Relaxed structures from a DFT study of Cd on Si's site in SiC (P63mc)

They can include metastable forms and reference structures, such as a clean host or a free molecule. Learned potentials proposed many of the starting structures, and made any amorphous part.

A periodic cell (C48CdSi47, charge -2), relaxed in r2SCAN:
96
Lattice="0 0 10.0772 9.2335 5.3309 0 0 10.6619 0" pbc="T T T"
Cd 0.003 0.002 0.032
C 1.536 2.667 1.886
C 4.616 2.665 1.883
C 3.077 5.332 1.889
C 6.156 5.328 1.885
C 1.541 7.999 1.886
C 4.617 7.996 1.884
C 7.696 7.997 1.886
C 3.078 10.66 1.886
C 6.155 10.661 1.889
C 9.232 10.663 1.883
C 7.693 13.329 1.885
C 0 0 2.188
Si 3.071 1.774 2.511
Si 1.537 4.441 2.51
Si 4.617 4.443 2.51
Si -0.001 7.114 2.511
Si 3.074 7.109 2.511
Si 6.159 7.104 2.511
Si 4.613 9.773 2.51
Si 7.693 9.77 2.51
Si 6.156 12.44 2.51
Si 7.699 4.445 2.557
Si 9.232 7.101 2.557
Si 1.532 9.777 2.557
C 3.072 1.775 4.411
C 4.608 4.436 4.404
C 1.537 4.452 4.405
C 0 7.113 4.411
C 3.085 7.103 4.406
C 6.159 7.105 4.411
C 4.624 9.768 4.405
C 7.694 9.783 4.405
C 6.147 12.435 4.404
C 7.666 4.427 4.453
C 9.232 7.14 4.453
C 1.566 9.757 4.453
Si 0 0 5.042
Si 1.536 2.679 5.044
Si 4.611 2.662 5.037
Si -0.001 5.338 5.036
Si 3.078 5.33 5.032
Si 6.145 5.322 5.044
Si 1.552 7.992 5.045
Si 4.622 7.993 5.036
Si 7.696 8.01 5.045
Si 3.089 10.654 5.044
Si 6.155 10.663 5.033
Si 7.682 13.323 5.044
C 0 0 6.939
C 1.544 2.685 6.911
C 4.616 2.665 6.925
C 0 5.332 6.924
C 3.078 5.331 6.917
C 6.136 5.327 6.911
C 1.553 7.981 6.912
C 4.618 7.996 6.924
C 7.688 8.016 6.912
C 3.098 10.657 6.912
C 6.157 10.662 6.917
C 7.681 13.313 6.911
Si 1.569 0.905 7.556
Si 0 3.55 7.555
Si 3.08 3.558 7.565
Si 6.161 3.557 7.555
Si 1.542 6.215 7.565
Si 4.613 6.22 7.566
Si 7.668 6.236 7.557
Si 0.001 8.853 7.557
Si 3.075 8.887 7.555
Si 6.154 8.89 7.566
Si 7.694 11.548 7.566
Si 4.623 11.55 7.565
C 1.77 1.022 9.354
C 0 3.547 9.448
C 6.164 3.559 9.448
C 7.47 6.351 9.354
C 0.002 8.624 9.354
C 3.072 8.889 9.448
C 3.106 3.588 9.456
C 1.554 6.178 9.456
C 4.576 6.229 9.456
C 6.128 8.918 9.456
C 7.682 11.511 9.456
C 4.662 11.558 9.456
Si 1.569 2.67 10.056
Si 4.625 2.671 10.066
Si 0 5.32 10.067
Si 3.078 5.332 10.076
Si 6.139 5.356 10.056
Si 1.528 7.969 10.056
Si 4.607 8.002 10.067
Si 7.665 8.001 10.056
Si 3.098 10.686 10.056
Si 6.157 10.662 10.076
Si 7.707 13.301 10.056

A periodic cell (C48CdSi47, atomic moments summing to 1.2 μB), relaxed in r2SCAN:
96
Lattice="0 0 10.0772 9.2335 5.3309 0 0 10.6619 0" pbc="T T T"
Si 3.082 5.339 0.002
Si 6.107 5.328 0
Si 1.562 7.971 0
Si 7.686 8.032 0
Si 6.164 10.659 0.002
C 1.543 2.67 1.883
C 4.616 2.665 1.881
C 0.001 5.332 1.881
C 3.077 5.335 1.886
C 6.149 5.329 1.89
C 1.54 7.997 1.889
C 4.617 7.997 1.882
C 7.696 7.998 1.889
C 3.083 10.662 1.884
C 6.157 10.659 1.886
C 7.69 13.322 1.89
C 9.224 5.326 2.194
Si 3.077 1.777 2.514
Si 1.539 4.446 2.514
Si 4.607 4.439 2.518
Si 3.081 7.106 2.518
Si 6.152 7.108 2.517
Si 4.62 9.772 2.515
Si 7.694 9.779 2.517
Si 6.147 12.433 2.518
Si 9.231 12.436 2.518
Si 0.004 1.813 2.552
Si 7.659 4.421 2.559
Si 1.571 9.759 2.553
C 0 1.79 4.447
C 3.075 1.776 4.409
C 1.537 4.448 4.404
C 4.609 4.438 4.407
C 3.081 7.106 4.408
C 6.155 7.106 4.411
C 1.55 9.768 4.448
C 4.621 9.77 4.405
C 7.694 9.778 4.407
C 6.149 12.435 4.407
C 9.232 12.44 4.412
C 7.678 4.434 4.453
Si 1.546 2.678 5.038
Si 4.613 2.663 5.037
Si 0.001 5.332 5.035
Si 3.076 5.331 5.032
Si 6.139 5.328 5.039
Si 1.545 7.988 5.039
Si 4.617 7.997 5.035
Si 7.689 8.006 5.038
Si 3.092 10.662 5.038
Si 6.155 10.661 5.032
Si 7.684 13.315 5.04
Si -0.001 0 5.061
C 1.543 2.683 6.91
C 4.614 2.664 6.923
C -0.001 5.331 6.921
C 3.076 5.332 6.915
C 6.136 5.325 6.915
C 1.548 7.986 6.917
C 4.615 7.996 6.922
C 7.689 8.011 6.915
C 3.095 10.658 6.911
C 6.155 10.66 6.915
C 7.68 13.313 6.915
C 0.007 0.004 6.964
Si 7.662 6.232 7.529
Si 9.227 14.181 7.533
Si 1.582 0.915 7.553
Si 0.004 3.553 7.55
Si 3.082 3.561 7.558
Si 6.152 3.551 7.55
Si 1.541 6.213 7.553
Si 4.605 6.222 7.554
Si 3.078 8.889 7.552
Si 6.15 8.89 7.552
Si 4.625 11.55 7.558
Si 7.691 11.539 7.556
C 1.768 1.023 9.371
C 0.01 3.548 9.447
C 1.546 6.198 9.447
C 4.585 6.235 9.448
C 7.452 6.343 9.369
C 3.076 8.896 9.448
C 6.138 8.9 9.446
C 7.689 11.512 9.449
C 9.217 13.946 9.372
C 6.159 14.216 9.446
C 3.105 3.596 9.45
C 4.664 11.552 9.45
Si 1.582 2.69 10.06
Si 4.62 2.667 10.069
Si 0.002 5.323 10.07
Si 4.61 8.003 10.071
Cd 0.031 10.677 10.071
Si 3.118 10.687 10.061
Si 7.67 13.282 10.076

A periodic cell (C48CdSi47, charge +2, atomic moments summing to 1.1 μB), relaxed in r2SCAN:
96
Lattice="0 0 10.0772 9.2335 5.3309 0 0 10.6619 0" pbc="T T T"
Si 1.56 2.72 0.014
Si 4.628 2.672 0.004
Si 0.003 5.329 0.001
Si 3.086 5.336 0.009
Si 6.108 5.327 0.011
Cd 9.227 5.328 0.014
Si 1.586 7.964 0.014
Si 4.618 7.999 0.001
Si 7.69 8.051 0.014
Si 3.136 10.649 0.015
Si 6.164 10.664 0.01
Si 7.668 13.286 0.011
C 1.54 2.669 1.891
C 4.617 2.666 1.883
C 0.002 5.333 1.881
C 3.079 5.332 1.884
C 6.153 5.331 1.891
C 1.544 7.996 1.892
C 4.62 7.996 1.882
C 7.696 8.001 1.892
C 3.081 10.66 1.891
C 6.157 10.662 1.884
C 7.693 13.325 1.891
C 0 0 2.189
Si 3.083 1.78 2.521
Si 4.611 4.441 2.521
Si 1.541 4.452 2.52
Si 0.002 7.106 2.522
Si 3.088 7.105 2.521
Si 6.155 7.112 2.521
Si 4.626 9.771 2.52
Si 7.697 9.784 2.521
Si 6.151 12.435 2.522
Si 0.002 1.821 2.563
Si 7.658 4.422 2.565
Si 1.577 9.754 2.563
C -0.001 1.789 4.45
C 3.075 1.775 4.409
C 1.537 4.449 4.405
C 4.609 4.439 4.406
C 3.082 7.106 4.406
C 6.155 7.106 4.41
C 4.62 9.769 4.406
C 7.694 9.779 4.406
C 6.148 12.435 4.406
C 9.231 12.44 4.41
C 7.679 4.434 4.452
C 1.548 9.767 4.45
Si 1.544 2.678 5.034
Si 4.612 2.664 5.034
Si 3.073 5.331 5.03
Si 6.135 5.33 5.037
Si 1.542 7.983 5.034
Si 4.615 7.994 5.033
Si 7.685 8.007 5.034
Si 3.09 10.66 5.034
Si 6.153 10.659 5.03
Si 9.231 10.662 5.034
Si 7.683 13.312 5.037
Si 9.228 5.329 5.052
C 1.544 2.684 6.911
C 4.616 2.665 6.921
C 0 5.33 6.919
C 3.078 5.331 6.913
C 6.134 5.326 6.914
C 1.554 7.984 6.911
C 4.616 7.998 6.919
C 7.691 8.016 6.911
C 3.096 10.656 6.911
C 6.155 10.662 6.913
C 7.679 13.312 6.914
C 0 0 6.965
Si 1.571 0.908 7.512
Si 0 3.556 7.547
Si 3.082 3.561 7.548
Si 6.15 3.552 7.547
Si 1.537 6.21 7.547
Si 7.651 6.24 7.518
Si 3.079 8.884 7.547
Si 6.146 8.89 7.547
Si 4.624 11.551 7.548
Si 9.228 14.17 7.517
Si 4.601 6.224 7.55
Si 7.69 11.536 7.55
C 0.004 3.553 9.444
C 3.098 3.571 9.441
C 6.163 3.558 9.444
C 1.544 6.195 9.439
C 4.585 6.232 9.444
C 7.458 6.363 9.363
C 0.006 8.608 9.362
C 3.081 8.887 9.444
C 6.136 8.902 9.439
C 7.689 11.516 9.444
C 4.639 11.558 9.441
C 1.778 11.688 9.359

A periodic cell (C48CdSi47, charge -1, atomic moments summing to 0.6 μB), relaxed in r2SCAN:
96
Lattice="0 0 10.0772 9.2335 5.3309 0 0 10.6619 0" pbc="T T T"
Si 3.081 5.338 0.004
Cd 0.023 10.671 0.042
Si 6.163 10.657 0.004
C 1.539 2.666 1.888
C 4.617 2.666 1.883
C 0.001 5.331 1.883
C 3.077 5.335 1.888
C 6.157 5.328 1.89
C 1.539 8.005 1.888
C 4.617 7.997 1.883
C 7.702 7.994 1.891
C 3.078 10.662 1.887
C 6.158 10.659 1.888
C 7.693 13.329 1.888
C 9.231 5.332 2.178
Si 3.074 1.775 2.515
Si 1.539 4.441 2.513
Si 4.615 4.442 2.514
Si 3.076 7.111 2.514
Si 6.157 7.106 2.515
Si 4.614 9.775 2.513
Si 7.696 9.772 2.515
Si 6.155 12.438 2.513
Si 9.232 12.443 2.514
Si 0.005 1.774 2.566
Si 7.697 4.444 2.562
Si 1.537 9.78 2.563
C 3.072 1.775 4.412
C 4.607 4.438 4.406
C 1.538 4.452 4.405
C 3.084 7.105 4.406
C 6.159 7.105 4.412
C 4.623 9.769 4.405
C 7.694 9.781 4.407
C 6.146 12.434 4.405
C 9.232 12.443 4.41
C 0 1.808 4.455
C 7.667 4.427 4.454
C 1.564 9.759 4.454
Si 0.001 0.001 5.036
Si 1.539 2.68 5.044
Si 4.61 2.662 5.035
Si 0.001 5.336 5.034
Si 3.076 5.332 5.031
Si 6.143 5.322 5.04
Si 1.549 7.992 5.04
Si 4.621 7.995 5.034
Si 7.696 8.008 5.042
Si 3.089 10.655 5.043
Si 6.155 10.661 5.031
Si 7.68 13.32 5.039
C 0.004 0.002 6.941
C 1.544 2.686 6.912
C 4.612 2.663 6.924
C 3.075 5.332 6.917
C 6.131 5.324 6.91
C 1.549 7.983 6.912
C 4.616 7.996 6.923
C 7.687 8.013 6.915
C 3.097 10.657 6.911
C 6.155 10.66 6.917
C 9.232 10.662 6.923
C 7.676 13.31 6.909
Si 7.664 6.228 7.526
Si 6.154 14.214 7.549
Si 9.225 14.183 7.53
Si 1.574 0.909 7.553
Si 0.003 3.551 7.552
Si 3.079 3.56 7.562
Si 1.54 6.217 7.557
Si 4.608 6.221 7.558
Si 3.075 8.889 7.552
Si 6.152 8.888 7.557
Si 4.622 11.548 7.562
Si 7.691 11.543 7.559
C 7.461 6.336 9.347
C 9.216 13.959 9.347
C 1.763 1.02 9.356
C 0.009 3.548 9.448
C 3.076 8.895 9.448
C 6.159 14.215 9.445
C 3.103 3.593 9.454
C 1.547 6.199 9.451
C 4.584 6.232 9.452
C 6.14 8.898 9.45
C 7.687 11.513 9.453
C 4.662 11.551 9.454
Si 1.577 2.676 10.064
Si 4.621 2.667 10.071
Si 0.001 5.323 10.071
Si 6.121 5.331 10.073
Si 1.548 7.982 10.072
Si 4.608 8.002 10.072
Si 7.69 8.015 10.076
Si 3.105 10.688 10.063
Si 7.684 13.293 10.07

A periodic cell (C48CdSi47, charge +1, atomic moments summing to 1.7 μB), relaxed in r2SCAN:
96
Lattice="0 0 10.0772 9.2335 5.3309 0 0 10.6619 0" pbc="T T T"
Si 1.558 2.718 0.009
Si 4.622 2.669 0
Si 3.079 5.333 0.004
Si 6.103 5.327 0.005
Cd 9.226 5.328 0.016
Si 1.577 7.957 0.009
Si 7.679 8.048 0.008
Si 3.133 10.65 0.01
Si 6.158 10.661 0.004
Si 7.664 13.284 0.006
C 1.539 2.67 1.891
C 4.616 2.665 1.883
C 0.001 5.334 1.882
C 3.078 5.333 1.884
C 6.152 5.329 1.89
C 1.541 7.996 1.892
C 4.62 7.996 1.882
C 7.695 8 1.892
C 3.08 10.66 1.891
C 6.156 10.661 1.884
C 7.691 13.325 1.89
C -0.001 0 2.192
Si 3.08 1.779 2.52
Si 4.608 4.439 2.519
Si 1.539 4.452 2.519
Si 3.084 7.105 2.52
Si 6.153 7.108 2.521
Si 4.623 9.769 2.519
Si 7.694 9.782 2.52
Si 6.147 12.433 2.519
Si 9.232 12.436 2.521
Si 0 1.818 2.563
Si 7.656 4.42 2.564
Si 1.573 9.753 2.564
C 3.077 1.777 4.411
C 1.539 4.45 4.407
C 4.611 4.44 4.407
C 3.082 7.107 4.408
C 6.157 7.107 4.412
C 4.622 9.77 4.407
C 7.696 9.778 4.407
C 6.15 12.435 4.407
C 9.232 12.441 4.412
C 0.001 1.79 4.453
C 7.681 4.435 4.453
C 1.55 9.768 4.454
Si 1.547 2.68 5.034
Si 4.617 2.666 5.033
Si 0 5.333 5.034
Si 3.078 5.333 5.03
Si 6.139 5.331 5.037
Si 1.546 7.985 5.036
Si 4.619 7.996 5.034
Si 7.688 8.009 5.037
Si 3.094 10.662 5.034
Si 6.157 10.661 5.03
Si 7.686 13.313 5.037
Si 9.232 5.331 5.055
C 1.545 2.684 6.912
C 4.617 2.666 6.921
C 0 5.33 6.921
C 3.077 5.332 6.914
C 6.137 5.327 6.915
C 1.552 7.984 6.914
C 4.616 7.997 6.921
C 7.691 8.015 6.914
C 3.096 10.658 6.912
C 6.155 10.661 6.914
C 7.681 13.312 6.915
C 0 0 6.967
Si 1.575 0.91 7.512
Si 0.002 3.557 7.546
Si 3.087 3.563 7.548
Si 6.154 3.553 7.547
Si 1.541 6.21 7.548
Si 4.605 6.223 7.549
Si 7.658 6.241 7.518
Si 0 8.843 7.517
Si 3.081 8.885 7.546
Si 6.149 8.892 7.548
Si 7.692 11.538 7.549
Si 4.628 11.553 7.547
C 1.781 1.028 9.361
C 0.001 3.552 9.445
C 3.099 3.572 9.443
C 6.161 3.557 9.445
C 1.545 6.191 9.443
C 4.583 6.231 9.445
C 7.455 6.363 9.362
C 0.005 8.606 9.362
C 3.077 8.886 9.445
C 6.133 8.906 9.443
C 7.688 11.516 9.445
C 4.641 11.559 9.443
Si 0 5.327 10.075
Si 4.613 7.998 10.074

A periodic cell (C48CdSi47, charge -2), relaxed in r2SCAN:
96
Lattice="0 0 10.0772 9.2335 5.3309 0 0 10.6619 0" pbc="T T T"
Si 1.572 2.684 0.006
Si 4.626 2.677 0.004
Si 0 5.317 0.007
Si 3.092 5.333 0.004
Si 6.167 5.338 0.007
Si 1.534 7.982 0.004
Si 4.607 8.008 0.004
Si 7.662 8.015 0.005
Si 0.001 10.624 0.005
Si 3.066 10.668 0.007
Si 6.141 10.664 0.004
Si 7.7 13.313 0.004
C 1.762 2.794 1.8
C 7.472 8.123 1.799
C -0.001 10.405 1.799
C 6.165 5.337 1.89
C 3.107 5.362 1.888
C 1.549 7.951 1.889
C 4.574 8.009 1.889
C 9.231 10.649 1.891
C 3.066 10.667 1.89
C 6.121 10.693 1.889
C 4.66 13.337 1.888
C 7.683 13.284 1.889
Cd 0 1.777 2.526
Si 3.095 1.806 2.501
Si 1.573 4.443 2.501
Si 4.628 4.449 2.51
Si 3.076 7.107 2.512
Si 6.136 7.137 2.5
Si 1.52 9.741 2.5
Si 4.599 9.781 2.51
Si 7.656 9.773 2.5
Si 6.154 12.438 2.512
Si 9.231 12.421 2.51
Si 7.71 15.073 2.501
C 3.077 1.783 4.411
C 1.543 4.439 4.412
C 4.62 4.444 4.41
C -0.001 7.101 4.41
C 3.077 7.108 4.409
C 6.155 7.114 4.411
C 1.532 9.769 4.411
C 4.61 9.776 4.41
C 7.687 9.769 4.411
C 6.155 12.438 4.409
C 7.7 15.1 4.411
C -0.001 1.777 4.693
Si 4.616 2.665 5.029
Si -0.001 5.319 5.026
Si 3.078 5.33 5.029
Si 6.166 5.336 5.025
Si 1.538 7.996 5.029
Si 4.616 7.997 5.028
Si 3.067 10.667 5.026
Si 6.155 10.661 5.029
Si 7.695 13.327 5.029
Si 0 0.01 5.076
Si 1.53 2.66 5.076
Si 7.703 7.99 5.076
C 0 5.325 6.921
C 3.086 5.336 6.916
C 6.16 5.333 6.921
C 1.54 7.986 6.916
C 4.607 8 6.916
C 3.073 10.664 6.921
C 6.147 10.667 6.916
C 4.626 13.331 6.916
C 7.694 13.317 6.917
C 1.566 2.681 6.968
C 7.667 8.011 6.968
C 0 10.631 6.967
Si 1.536 0.89 7.574
Si 0.001 3.55 7.575
Si 3.1 3.566 7.561
Si 1.542 6.212 7.553
Si 4.622 6.226 7.553
Si 7.699 6.221 7.574
Si 0.001 8.861 7.561
Si 3.07 8.886 7.553
Si 6.136 8.897 7.561
Si 7.692 11.542 7.553
Si 4.612 11.557 7.553
Si 6.165 14.217 7.553
C 3.115 3.575 9.425
C 1.544 6.207 9.448
C 4.626 6.23 9.448
C 0.002 8.844 9.425
C 3.066 8.887 9.448
C 6.121 8.906 9.425
C 7.691 11.538 9.448
C 4.609 11.561 9.448
C 6.17 14.218 9.448
C 1.537 0.891 9.46
C 0.001 3.55 9.461
C 7.699 6.221 9.46

A periodic cell (C48CdSi47, atomic moments summing to 1.2 μB), relaxed in r2SCAN:
96
Lattice="0 0 10.0772 9.2335 5.3309 0 0 10.6619 0" pbc="T T T"
Si 0.005 5.326 -0.001
Si 6.157 5.331 0.002
Si 4.605 8.004 0
Si 3.076 10.668 0.001
Si 7.694 13.313 0
C 1.748 2.787 1.779
C 7.448 8.132 1.794
C 9.227 15.712 1.796
C 0.004 5.323 1.888
C 6.162 5.335 1.892
C 3.102 5.361 1.881
C 1.543 7.967 1.883
C 4.583 8.014 1.886
C 3.074 10.669 1.889
C 6.132 10.682 1.883
C 4.655 13.334 1.881
C 7.693 13.291 1.886
Cd 0.03 1.795 2.531
Si 3.108 1.801 2.499
Si 4.62 4.445 2.515
Si 1.574 4.456 2.499
Si 0.001 7.094 2.52
Si 3.08 7.109 2.521
Si 6.107 7.109 2.53
Si 1.565 9.739 2.528
Si 4.606 9.781 2.52
Si 7.678 9.812 2.527
Si 6.158 12.44 2.521
Si 7.671 15.062 2.53
C 3.074 1.781 4.403
C 1.541 4.439 4.403
C 4.617 4.443 4.409
C 3.073 7.11 4.41
C 6.144 7.109 4.421
C 1.53 9.772 4.419
C 4.61 9.775 4.414
C 7.69 9.766 4.419
C 6.154 12.432 4.41
C 9.232 12.432 4.413
C 7.689 15.092 4.421
C 9.204 7.09 4.686
Si 4.617 2.665 5.029
Si 0.003 5.323 5.035
Si 3.078 5.332 5.03
Si 6.153 5.329 5.041
Si 1.535 7.992 5.038
Si 4.607 8 5.04
Si 3.072 10.668 5.034
Si 6.152 10.659 5.039
Si 7.692 13.315 5.04
Si 1.545 2.669 5.06
Si 7.669 7.997 5.086
Si 9.221 15.97 5.085
C 1.553 2.673 6.949
C 0.002 5.326 6.923
C 3.084 5.339 6.913
C 6.158 5.331 6.928
C 1.539 7.99 6.923
C 4.608 8.001 6.925
C 3.074 10.665 6.922
C 6.149 10.664 6.924
C 4.624 13.328 6.912
C 7.693 13.316 6.925
C 7.673 8.007 6.97
C 9.232 15.966 6.969
Si 3.101 3.568 7.544
Si 1.54 0.889 7.564
Si 0.002 3.555 7.564
Si 1.544 6.214 7.552
Si 4.62 6.225 7.554
Si 7.693 6.217 7.569
Si -0.001 8.861 7.561
Si 3.071 8.888 7.554
Si 6.138 8.895 7.562
Si 7.694 11.541 7.554
Si 4.614 11.556 7.552
Si 6.161 14.213 7.554
C 3.117 3.577 9.41
C 1.546 6.213 9.447
C 4.627 6.231 9.45
C 0.002 8.851 9.443
C 3.07 8.892 9.449
C 6.129 8.903 9.444
C 7.696 11.539 9.45
C 4.613 11.56 9.447
C 6.17 14.218 9.45
C 1.545 0.896 9.454
C 0.01 3.555 9.454
C 7.697 6.219 9.463
Si 1.586 2.692 10.05
Si 7.683 8.011 10.037
Si 0.008 10.642 10.038
Si 4.626 2.675 10.07
Si 3.092 5.335 10.071
Si 1.544 7.985 10.074
Si 6.146 10.672 10.074

A periodic cell (C48CdSi47, charge +2, atomic moments summing to 1.1 μB), relaxed in r2SCAN:
96
Lattice="0 0 10.0772 9.2335 5.3309 0 0 10.6619 0" pbc="T T T"
Si 0.004 5.334 -0.001
Si 3.083 10.662 -0.001
C 1.774 2.801 1.789
C 7.447 8.135 1.785
C 9.23 15.712 1.786
C 0 5.326 1.888
C 3.096 5.349 1.878
C 6.158 5.332 1.887
C 1.535 7.968 1.877
C 4.577 8.011 1.879
C 3.074 10.664 1.888
C 6.128 10.675 1.877
C 4.638 13.334 1.878
C 7.687 13.286 1.88
Si 4.625 4.447 2.527
Si 1.561 4.491 2.533
Si 3.08 7.111 2.53
Si 6.102 7.105 2.528
Cd 9.222 7.102 2.513
Si 1.575 9.738 2.533
Si 4.611 9.774 2.524
Si 7.682 9.821 2.532
Si 3.132 12.431 2.534
Si 6.16 12.439 2.53
Si 9.232 12.432 2.525
Si 7.666 15.058 2.528
C 1.542 4.446 4.416
C 4.618 4.443 4.412
C -0.001 7.105 4.413
C 3.077 7.107 4.41
C 6.15 7.111 4.413
C 1.54 9.768 4.416
C 4.614 9.775 4.412
C 7.69 9.778 4.415
C 3.081 12.439 4.416
C 6.154 12.439 4.41
C 7.694 15.098 4.413
C 0 1.777 4.697
Si 4.621 2.668 5.042
Si -0.001 5.332 5.046
Si 3.082 5.334 5.042
Si 6.153 5.33 5.042
Si 1.538 7.987 5.04
Si 4.607 7.999 5.04
Si 3.078 10.66 5.046
Si 6.147 10.665 5.041
Si 7.692 13.318 5.04
Si 1.574 2.686 5.076
Si 7.656 8.018 5.076
Si -0.001 10.618 5.076
C 0 5.331 6.927
C 3.083 5.335 6.921
C 6.158 5.332 6.923
C 1.541 7.989 6.921
C 4.61 7.998 6.92
C 3.077 10.661 6.927
C 6.151 10.667 6.922
C 4.623 13.329 6.921
C 7.693 13.32 6.92
C 1.551 2.672 6.958
C 7.684 8.004 6.957
C 0.001 10.648 6.958
Si 6.133 8.896 7.549
Si 9.231 14.19 7.549
Si 0.001 3.562 7.561
Si 3.096 3.565 7.553
Si 1.54 6.215 7.555
Si 4.618 6.223 7.553
Si 7.687 6.215 7.561
Si 3.073 8.883 7.554
Si 1.546 11.547 7.561
Si 7.691 11.546 7.555
Si 4.613 11.554 7.555
Si 6.159 14.215 7.553
C 3.108 3.571 9.435
C 1.543 6.211 9.448
C 4.625 6.227 9.447
C 0.001 8.848 9.431
C 3.07 8.888 9.447
C 6.125 8.903 9.431
C 7.694 11.54 9.448
C 4.612 11.557 9.448
C 6.167 14.217 9.447
C 0 3.556 9.455
C 7.696 6.219 9.454
C 1.542 11.548 9.455
Si 1.563 2.677 10.023
Si 7.676 8.011 10.026
Si 0.005 10.636 10.026
Si 3.091 5.341 10.071
Si 6.158 5.331 10.075
Si 1.546 7.987 10.069
Si 4.607 8.001 10.071
Si 6.151 10.672 10.069
Si 4.632 13.332 10.07
Si 7.694 13.314 10.072

A periodic cell (C48CdSi47, charge -1, atomic moments summing to 0.6 μB), relaxed in r2SCAN:
96
Lattice="0 0 10.0772 9.2335 5.3309 0 0 10.6619 0" pbc="T T T"
Si 4.627 2.674 0
Si 0.002 5.321 0.004
Si 3.091 5.334 0.001
Si 6.161 5.332 0.001
Si 4.605 8.005 -0.001
Si 3.068 10.668 0.004
Si 7.698 13.313 0
C 1.753 2.792 1.801
C 7.453 8.11 1.782
C 9.208 15.737 1.784
C 0.005 5.319 1.89
C 6.157 5.329 1.887
C 3.103 5.366 1.887
C 1.54 7.971 1.885
C 4.579 8.011 1.886
C 3.067 10.671 1.891
C 6.132 10.672 1.885
C 4.657 13.329 1.886
C 7.685 13.284 1.886
Cd 0.017 1.782 2.537
Si 3.1 1.808 2.507
Si 1.579 4.449 2.507
Si 4.621 4.444 2.514
Si 3.077 7.112 2.518
Si 6.115 7.111 2.517
Si 1.535 9.754 2.515
Si 4.6 9.779 2.516
Si 7.68 9.787 2.52
Si 6.158 12.433 2.518
Si 9.231 12.424 2.515
Si 7.684 15.064 2.512
C 3.077 1.784 4.413
C 1.545 4.44 4.413
C 4.619 4.443 4.41
C 0 7.103 4.41
C 3.077 7.111 4.41
C 6.155 7.112 4.415
C 1.53 9.776 4.414
C 4.611 9.776 4.412
C 7.692 9.766 4.416
C 6.156 12.436 4.41
C 7.698 15.101 4.412
C 9.232 7.11 4.683
Si 4.617 2.665 5.032
Si 0.005 5.321 5.032
Si 3.078 5.332 5.032
Si 6.161 5.332 5.03
Si 1.538 7.997 5.031
Si 4.615 7.999 5.034
Si 3.07 10.671 5.031
Si 6.155 10.661 5.033
Si 7.695 13.324 5.032
Si 1.534 2.664 5.081
Si 9.229 5.34 5.081
Si 7.7 7.99 5.084
C 0.002 5.327 6.923
C 3.086 5.337 6.917
C 6.157 5.331 6.921
C 1.54 7.988 6.917
C 4.609 8.001 6.919
C 3.075 10.665 6.923
C 6.149 10.666 6.919
C 4.626 13.33 6.917
C 7.695 13.317 6.917
C 1.566 2.681 6.968
C 7.67 8.01 6.969
C 0 10.634 6.966
Si 1.54 0.892 7.571
Si 0.004 3.552 7.571
Si 3.101 3.566 7.561
Si 1.544 6.214 7.553
Si 4.621 6.225 7.553
Si 7.695 6.218 7.564
Si 0.001 8.862 7.557
Si 3.071 8.887 7.553
Si 6.138 8.896 7.559
Si 7.694 11.543 7.553
Si 4.614 11.556 7.553
Si 6.164 14.214 7.552
C 3.116 3.575 9.426
C 1.544 6.21 9.449
C 4.626 6.229 9.448
C 0.001 8.846 9.426
C 3.067 8.888 9.449
C 6.124 8.904 9.431
C 7.693 11.538 9.449
C 4.611 11.558 9.45
C 6.17 14.216 9.448
C 1.538 0.892 9.46
C 0.005 3.551 9.46
C 7.694 6.217 9.452
Si 7.671 8.006 10.046
Si 1.577 2.687 10.076
Si 1.535 7.985 10.074
Si 6.144 10.665 10.075
Si 9.231 15.961 10.051

A periodic cell (C48CdSi47, charge +1, atomic moments summing to 1.7 μB), relaxed in r2SCAN:
96
Lattice="0 0 10.0772 9.2335 5.3309 0 0 10.6619 0" pbc="T T T"
C 1.78 2.804 1.789
C 7.451 8.137 1.789
C 0 10.381 1.789
C -0.001 5.324 1.888
C 3.102 5.349 1.88
C 6.161 5.334 1.889
C 1.541 7.963 1.88
C 4.579 8.011 1.881
C 3.072 10.664 1.887
C 6.127 10.681 1.879
C 4.643 13.338 1.88
C 7.688 13.287 1.881
Si 4.624 4.446 2.523
Si 1.561 4.491 2.528
Si 3.077 7.109 2.525
Si 6.101 7.108 2.524
Cd 9.224 7.103 2.515
Si 1.569 9.73 2.526
Si 4.607 9.776 2.521
Si 7.672 9.82 2.525
Si 3.13 12.432 2.528
Si 6.156 12.437 2.525
Si 9.231 12.429 2.521
Si 7.667 15.056 2.525
C 1.543 4.445 4.416
C 4.619 4.444 4.413
C 0 7.105 4.412
C 3.076 7.109 4.411
C 6.15 7.11 4.415
C 1.539 9.77 4.415
C 4.614 9.774 4.412
C 7.692 9.775 4.415
C 3.083 12.44 4.416
C 6.156 12.437 4.411
C 7.694 15.098 4.415
C 0 1.776 4.702
Si 0.001 5.332 5.042
Si 3.086 5.337 5.039
Si 6.156 5.331 5.042
Si 1.539 7.99 5.039
Si 4.609 8 5.039
Si 3.079 10.661 5.043
Si 6.151 10.664 5.038
Si 4.626 13.331 5.039
Si 7.694 13.318 5.039
Si 1.575 2.685 5.076
Si 7.659 8.016 5.077
Si 0 10.62 5.078
C 0.002 5.329 6.926
C 3.083 5.335 6.921
C 6.156 5.331 6.927
C 1.54 7.99 6.922
C 4.609 7.999 6.922
C 3.077 10.664 6.926
C 6.152 10.665 6.921
C 4.624 13.329 6.921
C 7.694 13.319 6.922
C 1.553 2.673 6.96
C 7.682 8.003 6.96
C 0 10.647 6.961
Si 0.001 3.56 7.562
Si 3.1 3.566 7.552
Si 1.543 6.217 7.554
Si 4.619 6.225 7.554
Si 7.688 6.215 7.564
Si 0 8.861 7.552
Si 3.073 8.886 7.554
Si 6.135 8.896 7.552
Si 1.546 11.547 7.563
Si 7.694 11.545 7.554
Si 4.617 11.555 7.554
Si 6.162 14.214 7.554
C 3.108 3.571 9.435
C 1.543 6.211 9.448
C 4.623 6.228 9.449
C 0 8.849 9.434
C 3.068 8.89 9.448
C 6.125 8.902 9.433
C 7.694 11.539 9.448
C 4.612 11.557 9.448
C 6.166 14.217 9.45
C 1.539 0.888 9.456
C 0 3.554 9.456
C 7.693 6.219 9.458
Si 1.561 2.678 10.024
Si 7.67 8.011 10.027
Si 0 10.634 10.027
Si 0.002 5.331 10.075
Si 3.087 5.339 10.07
Si 6.154 5.329 10.076
Si 1.542 7.984 10.069
Si 4.601 8.002 10.07
Si 3.079 10.664 10.075
Si 6.146 10.671 10.069
Si 4.628 13.33 10.07
Si 7.692 13.311 10.071
